Relaxed point defects in GaPZnS (Pmn21)

Each is one defect in a periodic cell, named by the atoms that it adds and removes. Nearby atoms may have rearranged, and its site needn't be the most stable one. Unless it was free, the lattice is the bulk crystal's, which may come from another functional.

P in place of one Zn atom (Ga12P13S12Zn11, charge +3), loosely relaxed in r2SCAN:
48
Lattice="3.8322 -7.6755 5.43 3.8322 -7.6755 -5.43 7.6643 7.6755 0" pbc="T T T"
P 5.702 -6.638 -4.108
S 5.764 -2.892 -4.036
S 9.607 -2.89 -4.022
Ga 5.834 -0.96 -2.767
Ga 9.588 -0.904 -2.77
Zn 9.436 2.867 -2.765
Ga 5.791 -8.46 -2.695
Zn 5.846 -4.78 -2.708
Zn 9.601 -4.825 -2.692
P 7.672 -8.668 -1.385
P 7.694 -0.981 -1.406
P 11.504 -0.981 -1.44
S 7.661 -12.45 -1.296
S 7.69 -4.822 -1.293
S 11.512 -4.779 -1.32
P 3.852 -1.064 -1.335
S 7.634 2.879 -1.314
S 3.835 -4.573 -1.19
Zn 7.766 -2.852 -0.083
Zn 7.574 4.831 -0.074
Ga 7.633 -14.431 -0.032
Zn 7.677 -10.51 0.028
Zn 11.518 -10.533 0
Ga 7.687 -6.786 -0.007
Ga 11.489 -6.781 -0.03
P 3.83 -2.83 0.01
Zn 11.48 -2.833 0.008
Ga 7.664 0.908 -0.048
Ga 3.849 -6.886 0.089
Ga 3.813 0.961 0.062
S 5.553 -2.877 1.235
P 5.792 -6.746 1.349
P 9.575 -6.714 1.334
P 13.411 -6.684 1.315
S 2.097 -2.867 1.26
P 5.764 1.022 1.293
P 9.565 0.966 1.303
S 5.753 -10.561 1.388
S 9.565 -2.91 1.403
Ga 5.688 -8.665 2.699
Zn 9.551 -4.859 2.724
Ga 9.557 -0.933 2.67
Ga 5.72 -0.778 2.732
Zn 5.689 -4.95 2.782
Zn 9.61 2.735 2.782
P 7.654 -1.013 4.005
P 11.465 -0.97 4.027
S 7.634 -4.821 4.101

P in place of one Zn atom (Ga12P13S12Zn11, charge +1), loosely relaxed in r2SCAN:
48
Lattice="3.8322 -7.6755 5.43 3.8322 -7.6755 -5.43 7.6643 7.6755 0" pbc="T T T"
P 5.722 -6.673 -4.132
S 5.747 -2.895 -4.047
S 9.559 -2.889 -4.008
Ga 9.578 -0.889 -2.767
Zn 9.466 2.859 -2.779
Ga 5.738 -8.529 -2.734
Zn 5.809 -4.818 -2.732
Zn 9.574 -4.843 -2.693
Ga 5.776 -0.971 -2.732
P 7.672 -8.652 -1.437
S 3.763 -4.754 -1.402
P 7.685 -0.984 -1.404
P 11.484 -0.966 -1.419
S 7.666 -12.433 -1.347
S 7.666 -4.78 -1.292
S 11.488 -4.796 -1.303
P 3.801 -1.138 -1.346
S 7.634 2.897 -1.324
Ga 7.646 -14.401 -0.062
Zn 7.671 -10.492 -0.017
Zn 11.505 -10.542 0.001
Ga 3.823 -6.783 0.003
Ga 7.655 -6.777 -0.039
Ga 11.489 -6.777 0.001
Zn 7.796 -2.814 0.022
Zn 11.502 -2.827 -0.009
Ga 3.838 0.848 0.046
Ga 7.655 0.919 -0.049
Zn 7.537 4.866 -0.046
P 3.809 -2.991 0.062
P 5.758 -6.682 1.323
P 9.55 -6.728 1.333
P 13.415 -6.676 1.298
P 5.77 0.982 1.323
P 9.561 1.002 1.296
S 5.758 -10.549 1.366
S 9.661 -2.895 1.43
S 1.774 -2.838 1.368
S 6.032 -2.834 1.531
Ga 5.704 -8.619 2.67
Zn 9.549 -4.866 2.727
Zn 5.783 -4.826 2.741
Ga 5.81 -0.874 2.733
Ga 9.568 -0.894 2.672
Zn 9.557 2.839 2.725
P 11.474 -0.952 4.008
P 7.696 -0.983 4.065
S 7.674 -4.869 4.157

P in place of one Zn atom (Ga12P13S12Zn11, charge +2, atomic moments summing to 0.7 μB), loosely relaxed in r2SCAN:
48
Lattice="3.8322 -7.6755 5.43 3.8322 -7.6755 -5.43 7.6643 7.6755 0" pbc="T T T"
P 5.715 -6.657 -4.098
S 5.757 -2.892 -4.039
S 9.596 -2.89 -4.026
Ga 9.573 -0.905 -2.764
Zn 9.446 2.873 -2.775
Ga 5.779 -8.51 -2.717
Zn 5.839 -4.786 -2.709
Zn 9.588 -4.841 -2.701
Ga 5.798 -0.971 -2.741
P 7.681 -8.661 -1.408
P 3.776 -1.065 -1.367
P 7.68 -0.993 -1.396
P 11.497 -0.97 -1.438
S 7.669 -12.452 -1.311
S 7.684 -4.796 -1.289
S 11.509 -4.788 -1.325
S 3.761 -4.62 -1.28
S 7.632 2.877 -1.327
Zn 7.556 4.842 -0.083
Ga 7.645 -14.422 -0.032
Zn 7.673 -10.503 0.005
Zn 11.51 -10.536 -0.001
Ga 3.838 -6.832 0.049
Ga 7.67 -6.778 -0.024
Ga 11.495 -6.775 -0.007
P 3.783 -2.858 -0.032
Zn 7.739 -2.838 0.001
Zn 11.477 -2.83 -0.009
Ga 7.656 0.907 -0.043
Ga 3.829 0.914 0.07
S 1.986 -2.869 1.237
P 5.775 -6.695 1.332
P 9.559 -6.729 1.339
P 13.418 -6.681 1.319
P 5.77 0.979 1.322
P 9.565 0.976 1.3
S 5.744 -10.551 1.365
S 9.606 -2.902 1.409
S 5.88 -2.877 1.483
Ga 5.661 -8.631 2.649
Zn 9.541 -4.864 2.719
Ga 5.777 -0.871 2.725
Ga 9.559 -0.921 2.672
Zn 5.748 -4.878 2.774
Zn 9.604 2.78 2.751
P 7.679 -0.989 4.045
P 11.464 -0.956 4.017
S 7.664 -4.856 4.14

P in place of one Ga atom (Ga11P13S12Zn12, charge +2), loosely relaxed in r2SCAN:
48
Lattice="3.8322 -7.6755 5.43 3.8322 -7.6755 -5.43 7.6643 7.6755 0" pbc="T T T"
P 5.651 -6.709 -4.188
S 5.744 -2.883 -4.041
S 9.59 -2.905 -4.032
Ga 5.767 -0.902 -2.763
Ga 5.709 -8.637 -2.739
Zn 9.553 -4.857 -2.699
Zn 5.708 -4.811 -2.713
Ga 9.609 -0.964 -2.741
Zn 9.631 2.867 -2.689
P 7.652 -8.672 -1.441
P 3.858 -1.004 -1.411
P 7.676 -0.964 -1.428
P 11.491 -0.986 -1.396
S 3.848 -4.794 -1.302
S 7.638 -4.805 -1.332
S 11.481 -4.769 -1.299
S 7.694 2.921 -1.332
S 7.676 -12.633 -1.175
Ga 11.502 -6.762 -0.083
Ga 3.833 0.906 -0.095
P 7.666 -14.454 -0.018
Zn 11.498 -10.504 0.021
Ga 3.831 -6.764 -0.032
Ga 7.688 -6.775 -0.04
Zn 3.86 -2.842 0.02
Zn 7.671 -2.83 0.006
Zn 11.475 -2.819 0.036
Ga 7.645 0.929 -0.043
Zn 7.633 -10.454 0.079
Zn 7.69 4.825 0.075
P 5.757 -6.689 1.293
P 9.62 -6.679 1.304
P 13.509 -6.701 1.261
P 5.714 0.983 1.298
P 9.578 0.989 1.298
S 5.714 -10.533 1.444
S 1.955 -2.919 1.427
S 5.754 -2.908 1.418
S 9.593 -2.863 1.437
Ga 5.799 -8.531 2.696
Zn 5.825 -4.869 2.712
Zn 9.592 -4.832 2.726
Ga 5.744 -0.919 2.662
Ga 9.533 -0.874 2.684
Zn 9.501 2.797 2.727
P 7.648 -0.992 4.023
S 7.682 -4.781 4.128
P 11.499 -0.895 4.109

P in place of one Ga atom (Ga11P13S12Zn12, charge +1, atomic moments summing to 0.6 μB), loosely relaxed in r2SCAN:
48
Lattice="3.8322 -7.6755 5.43 3.8322 -7.6755 -5.43 7.6643 7.6755 0" pbc="T T T"
P 5.641 -6.756 -4.16
S 5.738 -2.883 -4.036
S 9.591 -2.926 -4.031
Ga 5.765 -0.904 -2.763
Ga 5.724 -8.64 -2.723
Zn 9.566 -4.865 -2.684
Zn 5.691 -4.835 -2.73
Ga 9.612 -0.982 -2.73
Zn 9.649 2.829 -2.722
S 7.655 -12.286 -1.354
P 7.658 -8.603 -1.427
P 3.853 -0.997 -1.416
P 7.677 -0.979 -1.426
P 11.497 -1.006 -1.378
S 3.842 -4.806 -1.292
S 7.634 -4.783 -1.331
S 11.497 -4.781 -1.304
S 7.708 2.864 -1.343
Ga 11.524 -6.768 -0.07
Ga 3.806 0.903 -0.074
P 7.67 -14.559 -0.006
Zn 11.491 -10.517 0.019
Zn 7.641 -10.416 0.026
Ga 3.83 -6.781 -0.007
Ga 7.674 -6.736 -0.025
Zn 3.854 -2.834 0.014
Zn 7.681 -2.821 0.007
Zn 11.495 -2.847 0.048
Ga 7.655 0.901 -0.032
Zn 7.685 4.76 0.052
P 13.522 -6.762 1.276
P 5.749 -6.664 1.328
P 9.623 -6.675 1.303
P 5.714 0.991 1.293
P 9.576 0.994 1.327
S 5.739 -10.538 1.446
S 1.935 -2.898 1.397
S 5.768 -2.872 1.388
S 9.596 -2.876 1.439
Ga 5.772 -8.543 2.707
Zn 5.724 -4.801 2.735
Zn 9.585 -4.845 2.743
Ga 5.742 -0.904 2.664
Ga 9.553 -0.886 2.701
Zn 9.584 2.848 2.739
P 7.647 -0.996 4.023
S 7.661 -4.789 4.122
P 11.494 -0.998 4.118

Zn in place of one S atom (Ga12P12S11Zn13, charge +2), relaxed in r2SCAN:
48
Lattice="3.8322 -7.6755 5.43 3.8322 -7.6755 -5.43 7.6643 7.6755 0" pbc="T T T"
P 5.737 -6.724 -4.133
S 5.764 -2.86 -4.036
S 9.59 -2.892 -4.015
Zn 6.139 -4.824 -2.933
Zn 9.215 2.852 -2.912
Ga 5.77 -8.586 -2.72
Zn 9.615 -4.845 -2.699
Ga 5.774 -0.891 -2.742
Ga 9.556 -0.931 -2.737
Zn 3.826 -4.808 -1.455
P 7.68 -8.67 -1.409
P 3.83 -0.992 -1.438
P 7.664 -0.988 -1.396
P 11.497 -1.001 -1.43
S 7.661 -12.461 -1.3
S 7.704 -4.786 -1.272
S 11.51 -4.787 -1.302
S 7.624 2.905 -1.286
Ga 7.653 -14.423 -0.044
Zn 7.684 -10.516 0.001
Zn 11.538 -10.498 0
Ga 7.68 -6.794 -0.035
Ga 11.477 -6.764 -0.037
Zn 7.674 -2.813 0.032
Zn 11.482 -2.849 0.021
Ga 3.844 0.916 -0.034
Ga 7.652 0.899 -0.036
Zn 7.657 4.871 0.028
Ga 3.83 -7.004 0.141
Zn 3.832 -2.618 0.178
P 5.773 -6.673 1.314
P 9.58 -6.685 1.313
P 13.418 -6.718 1.309
P 5.749 0.988 1.306
P 9.556 0.987 1.323
S 5.767 -10.535 1.4
S 1.915 -2.898 1.418
S 5.754 -2.897 1.411
S 9.587 -2.886 1.411
Ga 5.719 -8.577 2.71
Zn 9.526 -4.84 2.73
Ga 5.761 -0.891 2.69
Ga 9.572 -0.921 2.699
Zn 5.726 -4.839 2.757
Zn 9.587 2.826 2.753
P 7.665 -0.983 4.028
P 11.481 -0.973 4.033
S 7.644 -4.787 4.128

Zn in place of one S atom (Ga12P12S11Zn13, charge +4), loosely relaxed in r2SCAN:
48
Lattice="3.8322 -7.6755 5.43 3.8322 -7.6755 -5.43 7.6643 7.6755 0" pbc="T T T"
P 5.777 -6.693 -4.162
S 5.762 -2.862 -4.056
S 9.571 -2.893 -4.025
Zn 6.212 -4.803 -2.978
Ga 5.793 -0.916 -2.768
Ga 9.57 -0.922 -2.768
Zn 9.63 -4.837 -2.698
Ga 5.81 -8.407 -2.635
P 3.867 -0.96 -1.469
P 11.506 -1.037 -1.47
P 7.717 -8.677 -1.406
P 7.685 -1.05 -1.444
S 7.717 -12.458 -1.294
S 7.725 -4.802 -1.287
S 11.514 -4.803 -1.305
S 7.683 2.9 -1.292
Ga 7.718 -6.796 -0.05
Ga 3.866 0.926 -0.077
Ga 7.685 -14.399 -0.034
Zn 7.693 -10.518 0
Zn 11.508 -10.495 -0.002
Ga 11.507 -6.777 -0.049
Zn 11.532 -2.863 -0.012
Zn 7.687 -2.847 0.003
Ga 7.577 0.742 -0.04
Zn 7.555 5.014 0.036
Zn 9.44 2.892 0.149
Ga 3.908 -7.172 0.184
Zn 3.927 -2.406 0.26
P 5.811 -6.665 1.302
P 9.617 -6.708 1.299
P 13.437 -6.736 1.275
P 9.579 0.933 1.324
P 5.741 0.997 1.311
S 5.78 -10.518 1.369
S 1.959 -2.905 1.41
S 5.807 -2.897 1.413
S 9.621 -2.879 1.374
Zn 12.988 -4.818 2.354
Zn 9.375 -4.837 2.594
Ga 5.775 -8.578 2.677
Zn 5.747 -4.837 2.744
Ga 5.772 -0.9 2.669
Ga 9.594 -1.062 2.803
Zn 9.625 2.78 2.909
P 7.657 -0.978 4.015
P 11.544 -0.92 4.004
S 7.662 -4.767 4.118

Zn in place of one S atom (Ga12P12S11Zn13, charge -2), loosely relaxed in r2SCAN:
48
Lattice="3.8322 -7.6755 5.43 3.8322 -7.6755 -5.43 7.6643 7.6755 0" pbc="T T T"
S 9.547 -2.895 -4.005
P 5.65 -6.545 -3.924
Ga 5.671 -8.624 -2.755
Zn 9.624 -4.861 -2.685
Ga 9.543 -0.882 -2.735
Ga 5.698 -0.825 -2.722
Zn 9.379 2.94 -2.695
Zn 5.739 -4.552 -2.376
P 7.607 -8.671 -1.402
Zn 3.559 -4.976 -1.407
P 11.435 -1.068 -1.409
P 7.627 -0.985 -1.386
S 7.628 -12.454 -1.279
S 11.526 -4.829 -1.322
P 3.827 -0.971 -1.306
S 7.468 2.888 -1.277
S 7.812 -4.795 -1.223
Zn 4.651 -3.008 -0.601
Zn 7.615 -10.5 0.049
Zn 11.461 -10.499 0.042
Ga 3.856 -6.801 -0.042
Ga 7.609 -6.799 0.016
Ga 11.45 -6.8 -0.048
Zn 11.427 -2.867 -0.014
Ga 7.653 0.907 -0.002
Ga 7.611 -14.397 0.072
Zn 7.731 -2.819 0.073
Ga 3.72 0.92 0.112
Zn 7.685 4.838 0.064
P 9.544 -6.655 1.306
P 13.298 -6.66 1.324
S 1.973 -2.882 1.344
P 9.58 0.935 1.331
P 5.723 0.964 1.34
S 5.644 -10.495 1.355
S 9.562 -10.471 1.396
P 5.721 -6.78 1.384
S 5.807 -2.925 1.459
S 9.597 -2.88 1.483
Zn 5.684 -4.906 2.742
Ga 5.698 -0.932 2.704
Zn 9.58 2.862 2.655
Ga 5.752 -8.631 2.769
Zn 9.425 -4.856 2.781
Ga 9.548 -0.874 2.753
P 7.607 -1.015 4.036
P 11.474 -0.952 4.102
S 7.548 -4.808 4.2

Zn in place of one S atom (Ga12P12S11Zn13, charge -4), loosely relaxed in r2SCAN:
48
Lattice="3.8322 -7.6755 5.43 3.8322 -7.6755 -5.43 7.6643 7.6755 0" pbc="T T T"
P 5.957 -6.748 -4.333
S 9.588 -2.855 -3.991
Zn 5.794 -4.903 -2.88
Ga 5.712 -8.427 -2.732
Zn 9.555 -4.897 -2.745
Ga 9.562 -0.832 -2.723
Zn 9.537 2.81 -2.671
Ga 5.569 -0.913 -2.542
Zn 3.888 -4.381 -1.645
P 7.645 -8.63 -1.384
P 3.827 -2.037 -1.425
P 7.636 -0.961 -1.381
P 11.466 -0.69 -1.38
S 7.667 -12.475 -1.29
S 7.737 -4.797 -1.28
S 11.433 -4.712 -1.283
S 7.556 2.873 -1.303
Ga 3.983 0.542 -0.578
Ga 3.841 -6.208 -0.123
Zn 11.457 -2.622 -0.099
Ga 7.716 -14.474 0.014
Zn 7.685 -10.501 0.046
Zn 11.538 -10.352 -0.037
Ga 7.637 -6.755 0.039
Ga 11.442 -6.724 -0.015
Zn 7.652 -2.829 0.009
Ga 7.65 0.914 0.045
Zn 7.663 4.827 0.014
Zn 3.835 -3.376 0.521
S 5.639 -10.599 1.247
P 5.667 0.941 1.246
S 9.683 -10.486 1.292
P 13.375 -6.685 1.261
P 9.604 1.044 1.318
P 5.744 -6.764 1.402
P 9.556 -6.729 1.372
S 9.596 -2.842 1.384
S 1.807 -2.858 1.579
S 5.853 -2.89 1.571
Ga 5.884 -8.752 2.742
Zn 9.49 -4.827 2.729
Ga 5.747 -0.842 2.717
Ga 9.62 -0.844 2.659
Zn 5.851 -4.922 2.827
Zn 9.512 2.809 2.814
P 11.523 -1.006 4.013
P 7.696 -0.859 3.979
S 7.701 -4.621 4.167

Zn in place of one S atom (Ga12P12S11Zn13, charge +1, atomic moments summing to 0.5 μB), relaxed in r2SCAN:
48
Lattice="3.8322 -7.6755 5.43 3.8322 -7.6755 -5.43 7.6643 7.6755 0" pbc="T T T"
P 5.737 -6.686 -4.114
S 9.607 -2.909 -4.017
Zn 5.978 -4.74 -2.871
Zn 9.289 2.841 -2.877
Ga 5.745 -8.576 -2.723
Zn 9.605 -4.86 -2.688
Ga 5.768 -0.887 -2.746
Ga 9.58 -0.948 -2.722
P 7.662 -8.662 -1.408
Zn 3.918 -4.84 -1.433
P 3.826 -0.978 -1.437
P 7.664 -0.991 -1.398
P 11.495 -1.027 -1.404
S 7.669 -12.464 -1.299
S 7.686 -4.784 -1.294
S 11.512 -4.801 -1.292
S 7.644 2.891 -1.286
Ga 7.663 -14.427 -0.035
Zn 7.681 -10.51 0.001
Zn 11.557 -10.497 -0.006
Ga 3.766 -6.838 0.014
Ga 7.65 -6.779 -0.026
Ga 11.478 -6.777 -0.028
Zn 11.487 -2.854 0.026
Zn 7.675 -2.827 0.027
Ga 3.833 0.916 -0.023
Ga 7.665 0.887 -0.013
Zn 7.68 4.862 0.028
Zn 3.855 -2.648 0.125
S 9.628 -10.488 1.339
P 5.731 -6.692 1.298
P 9.572 -6.678 1.309
P 13.422 -6.73 1.32
P 5.747 0.977 1.309
S 5.767 -10.547 1.406
S 1.938 -2.901 1.41
S 5.755 -2.903 1.411
S 9.588 -2.896 1.42
P 9.552 0.957 1.351
Ga 5.718 -8.569 2.693
Zn 5.736 -4.868 2.739
Zn 9.537 -4.847 2.737
Ga 5.749 -0.9 2.699
Ga 9.571 -0.923 2.704
Zn 9.585 2.813 2.747
P 7.666 -0.99 4.028
P 11.488 -0.978 4.037
S 7.649 -4.789 4.13

Zn in place of one S atom (Ga12P12S11Zn13, charge +3, atomic moments summing to 0.5 μB), relaxed in r2SCAN:
48
Lattice="3.8322 -7.6755 5.43 3.8322 -7.6755 -5.43 7.6643 7.6755 0" pbc="T T T"
P 5.755 -6.713 -4.154
S 5.762 -2.866 -4.049
S 9.567 -2.892 -4.012
Zn 6.188 -4.821 -2.966
Zn 9.287 2.854 -2.956
Ga 5.784 -0.911 -2.755
Ga 5.787 -8.502 -2.685
Zn 9.608 -4.846 -2.689
Ga 9.564 -0.923 -2.746
P 3.847 -0.982 -1.461
P 7.691 -8.671 -1.401
P 7.672 -1.01 -1.41
P 11.498 -1.008 -1.443
S 7.687 -12.465 -1.297
S 7.702 -4.79 -1.273
S 11.496 -4.788 -1.296
S 7.697 2.902 -1.248
Zn 9.967 2.868 -0.226
Ga 3.846 0.906 -0.063
Ga 7.662 -14.415 -0.037
Zn 7.684 -10.521 0.001
Zn 11.514 -10.499 -0.001
Ga 7.686 -6.788 -0.033
Ga 11.49 -6.765 -0.037
Zn 7.673 -2.825 0.023
Zn 11.505 -2.846 0.013
Ga 7.602 0.821 -0.012
Ga 3.862 -6.981 0.091
Zn 7.595 4.937 0.053
Zn 3.886 -2.554 0.182
P 5.774 -6.664 1.307
P 9.596 -6.701 1.31
P 13.422 -6.728 1.296
P 5.725 0.989 1.315
S 5.771 -10.529 1.383
S 1.914 -2.938 1.414
S 5.772 -2.896 1.415
S 9.602 -2.885 1.401
P 9.541 0.968 1.351
Ga 5.745 -8.577 2.68
Zn 9.462 -4.842 2.665
Ga 5.754 -0.901 2.681
Zn 5.742 -4.839 2.751
Ga 9.595 -1.003 2.761
Zn 9.587 2.804 2.843
P 7.656 -0.972 4.018
P 11.521 -0.955 4.025
S 7.662 -4.779 4.122

Zn in place of one S atom (Ga12P12S11Zn13, charge -1, atomic moments summing to 0.6 μB), loosely relaxed in r2SCAN:
48
Lattice="3.8322 -7.6755 5.43 3.8322 -7.6755 -5.43 7.6643 7.6755 0" pbc="T T T"
S 9.559 -2.911 -4.013
P 5.656 -6.541 -3.932
Ga 5.681 -8.61 -2.744
Zn 9.618 -4.859 -2.676
Ga 9.546 -0.933 -2.724
Ga 5.703 -0.807 -2.731
Zn 9.32 2.821 -2.717
Zn 5.773 -4.516 -2.456
P 7.609 -8.668 -1.395
Zn 3.634 -4.998 -1.413
P 11.443 -1.1 -1.39
P 7.626 -0.981 -1.383
S 7.63 -12.454 -1.28
S 11.521 -4.829 -1.299
P 3.805 -0.936 -1.347
S 7.783 -4.775 -1.237
S 7.513 2.888 -1.249
Zn 4.635 -2.963 -0.605
Zn 7.627 -10.503 0.042
Zn 11.482 -10.503 0.031
Ga 3.726 -6.866 -0.025
Ga 7.597 -6.78 -0.004
Ga 11.438 -6.798 -0.035
Zn 11.467 -2.897 0.039
Ga 7.628 0.892 0.02
Ga 7.633 -14.394 0.056
Zn 7.734 -2.814 0.079
Ga 3.723 0.938 0.098
Zn 7.702 4.86 0.082
P 5.675 -6.741 1.323
P 13.327 -6.714 1.324
P 9.531 -6.635 1.304
P 5.704 0.969 1.347
S 5.699 -10.557 1.428
S 9.579 -10.447 1.377
S 1.979 -2.866 1.36
S 5.796 -2.914 1.438
P 9.532 0.941 1.377
S 9.602 -2.872 1.486
Ga 5.725 -8.599 2.732
Zn 5.68 -4.896 2.734
Ga 5.697 -0.927 2.706
Zn 9.571 2.888 2.676
Zn 9.46 -4.84 2.782
Ga 9.548 -0.888 2.775
P 7.607 -1.011 4.044
P 11.481 -0.949 4.099
S 7.567 -4.799 4.173

Zn in place of one S atom (Ga12P12S11Zn13, charge -3, atomic moments summing to 0.5 μB), loosely relaxed in r2SCAN:
48
Lattice="3.8322 -7.6755 5.43 3.8322 -7.6755 -5.43 7.6643 7.6755 0" pbc="T T T"
P 5.694 -6.557 -3.97
S 9.559 -2.888 -4.012
S 5.736 -2.838 -4.018
Ga 5.662 -8.588 -2.743
Zn 9.598 -4.858 -2.692
Ga 5.722 -0.865 -2.734
Ga 9.554 -0.865 -2.734
Zn 9.418 2.916 -2.73
Zn 5.606 -4.627 -2.331
P 7.616 -8.656 -1.397
P 11.429 -1.064 -1.394
P 7.642 -0.978 -1.384
S 7.635 -12.447 -1.285
Zn 3.502 -4.902 -1.331
S 11.524 -4.836 -1.336
P 3.865 -0.974 -1.342
S 7.466 2.889 -1.294
S 7.782 -4.781 -1.235
Zn 4.389 -3.014 -0.366
Ga 3.865 -6.764 -0.082
Ga 11.465 -6.81 -0.059
Ga 7.618 -6.779 0.014
Zn 11.427 -2.878 -0.024
Ga 7.67 0.923 -0.002
Ga 7.644 -14.408 0.062
Zn 7.639 -10.489 0.05
Zn 11.447 -10.515 0.052
Zn 7.716 -2.817 0.063
Ga 3.734 0.881 0.063
Zn 7.709 4.831 0.052
S 5.652 -10.495 1.34
P 9.561 -6.678 1.301
P 13.316 -6.666 1.296
P 9.595 0.931 1.332
P 5.729 0.965 1.324
P 5.726 -6.776 1.37
S 1.985 -2.844 1.367
S 5.839 -2.893 1.494
S 9.596 -2.89 1.472
Zn 9.594 2.868 2.637
Zn 5.691 -4.901 2.731
Ga 5.714 -0.91 2.716
Ga 5.775 -8.627 2.761
Zn 9.43 -4.87 2.769
Ga 9.547 -0.88 2.751
P 7.615 -1.028 4.049
P 11.488 -0.96 4.088
S 7.556 -4.805 4.183

Zn in place of one P atom (Ga12P11S12Zn13, charge +1), relaxed in r2SCAN:
48
Lattice="3.8322 -7.6755 5.43 3.8322 -7.6755 -5.43 7.6643 7.6755 0" pbc="T T T"
P 5.649 -6.647 -3.985
S 9.612 -2.88 -4.044
Ga 5.663 -0.967 -3.033
Ga 9.501 -0.9 -2.759
Ga 5.678 -8.564 -2.664
Zn 9.597 -4.794 -2.689
Zn 5.718 -4.749 -2.654
Zn 9.58 2.838 -2.69
P 7.526 -0.982 -1.455
P 7.669 -8.653 -1.426
Zn 3.906 -0.979 -1.387
P 11.408 -0.942 -1.366
S 11.502 -4.769 -1.306
S 7.668 -4.732 -1.342
S 3.818 -4.576 -1.261
S 7.661 2.88 -1.323
Zn 11.586 -10.622 -0.067
Zn 7.693 -10.538 -0.069
Ga 11.541 -6.766 -0.059
Ga 3.795 -6.682 -0.053
Ga 7.691 -6.722 -0.117
Ga 7.624 0.893 -0.062
Ga 7.683 -14.446 -0.036
Zn 7.671 -2.795 -0.002
Zn 11.456 -2.819 0.008
Zn 7.671 4.836 -0.019
Ga 3.777 0.776 0.296
Zn 3.801 -2.83 0.374
P 9.603 -6.662 1.204
P 5.777 -6.633 1.23
S 5.77 -10.6 1.332
S 9.639 -10.643 1.251
P 13.431 -6.679 1.301
P 9.559 0.985 1.284
S 9.571 -2.912 1.417
P 5.802 0.991 1.391
S 1.826 -2.872 1.499
S 5.81 -2.883 1.483
Ga 5.694 -8.596 2.421
Ga 9.631 -0.914 2.646
Zn 9.569 -4.904 2.73
Zn 9.546 2.797 2.743
Zn 5.8 -4.888 2.78
Ga 5.818 -0.896 2.75
P 7.758 -1.023 4.039
P 11.611 -0.987 3.986
S 3.837 -4.828 4.074
S 7.691 -5.011 4.165

Zn in place of one P atom (Ga12P11S12Zn13, charge +3), relaxed in r2SCAN:
48
Lattice="3.8322 -7.6755 5.43 3.8322 -7.6755 -5.43 7.6643 7.6755 0" pbc="T T T"
P 5.683 -6.692 -4.115
S 5.747 -2.911 -4.041
S 9.587 -2.906 -4.033
Ga 6.088 -0.916 -2.992
Ga 9.599 -0.923 -2.775
Ga 5.744 -8.583 -2.726
Zn 5.788 -4.83 -2.674
Zn 9.591 -4.829 -2.688
Zn 9.557 2.815 -2.697
P 7.66 -8.672 -1.423
P 7.692 -1.007 -1.366
P 11.491 -0.996 -1.407
S 7.654 -12.451 -1.321
S 3.854 -4.784 -1.338
S 7.682 -4.811 -1.314
S 11.49 -4.78 -1.318
Zn 3.797 -0.953 -1.335
S 7.668 2.892 -1.321
Ga 7.618 -14.41 -0.067
Ga 7.665 -6.793 -0.071
Ga 11.518 -6.747 -0.056
Ga 7.693 0.937 -0.07
Zn 7.66 -10.501 -0.013
Zn 11.536 -10.472 -0.002
Ga 3.805 -6.792 -0.043
Zn 7.701 -2.886 0.009
Zn 11.472 -2.845 -0.001
Zn 7.638 4.821 -0.003
Ga 3.829 1.266 0.247
Zn 3.829 -3.237 0.324
P 5.767 -6.661 1.289
P 9.565 -6.657 1.284
P 13.404 -6.691 1.308
P 5.81 0.967 1.309
P 9.578 0.997 1.301
S 5.767 -10.581 1.401
S 1.878 -2.875 1.408
S 5.783 -2.879 1.405
S 9.588 -2.9 1.409
Ga 5.451 -8.598 2.464
Ga 9.546 -0.91 2.64
Zn 9.609 -4.835 2.735
Ga 5.742 -0.908 2.706
Zn 9.558 2.819 2.743
Zn 5.718 -4.85 2.757
P 7.666 -0.97 4.013
P 11.463 -0.987 4.033
S 7.663 -4.775 4.105

Zn in place of one P atom (Ga12P11S12Zn13, charge -1), loosely relaxed in r2SCAN:
48
Lattice="3.8322 -7.6755 5.43 3.8322 -7.6755 -5.43 7.6643 7.6755 0" pbc="T T T"
S 5.837 -2.979 -4.16
S 9.611 -2.917 -4.053
P 5.669 -6.702 -4.048
Ga 5.812 -1.02 -2.807
Ga 9.615 -0.908 -2.783
Ga 5.702 -8.578 -2.673
Zn 9.57 -4.859 -2.721
Zn 5.703 -4.797 -2.694
Zn 9.578 2.887 -2.74
Zn 3.819 -1.061 -1.664
P 7.732 -1.01 -1.459
P 7.667 -8.68 -1.417
P 11.46 -0.942 -1.382
S 7.66 -4.805 -1.331
S 11.488 -4.815 -1.346
S 3.801 -4.5 -1.304
S 7.665 2.868 -1.334
Ga 7.659 -14.487 -0.073
Zn 11.56 -10.707 -0.088
Ga 3.797 -6.631 -0.091
Ga 7.656 0.871 -0.075
Zn 7.676 -10.533 0.001
Ga 7.667 -6.789 -0.032
Ga 11.518 -6.796 -0.049
Zn 7.681 -2.837 -0.025
Zn 11.425 -2.845 -0.024
Zn 7.66 4.849 -0.047
Ga 3.799 0.476 0.234
Zn 3.86 -2.564 0.29
P 5.695 -6.668 1.215
S 5.68 -10.599 1.276
P 9.62 -6.755 1.254
P 13.435 -6.677 1.295
P 9.559 0.999 1.28
S 9.559 -2.946 1.41
P 5.796 0.935 1.351
S 1.86 -2.87 1.452
S 5.83 -2.911 1.472
Ga 5.678 -8.589 2.585
Ga 9.538 -0.924 2.636
Zn 5.811 -4.933 2.749
Zn 9.564 -4.949 2.712
Ga 5.803 -0.927 2.748
Zn 9.577 2.817 2.731
P 11.436 -0.997 3.942
P 7.699 -1.062 4.049
S 7.697 -5.102 4.148
S 3.855 -4.816 4.092
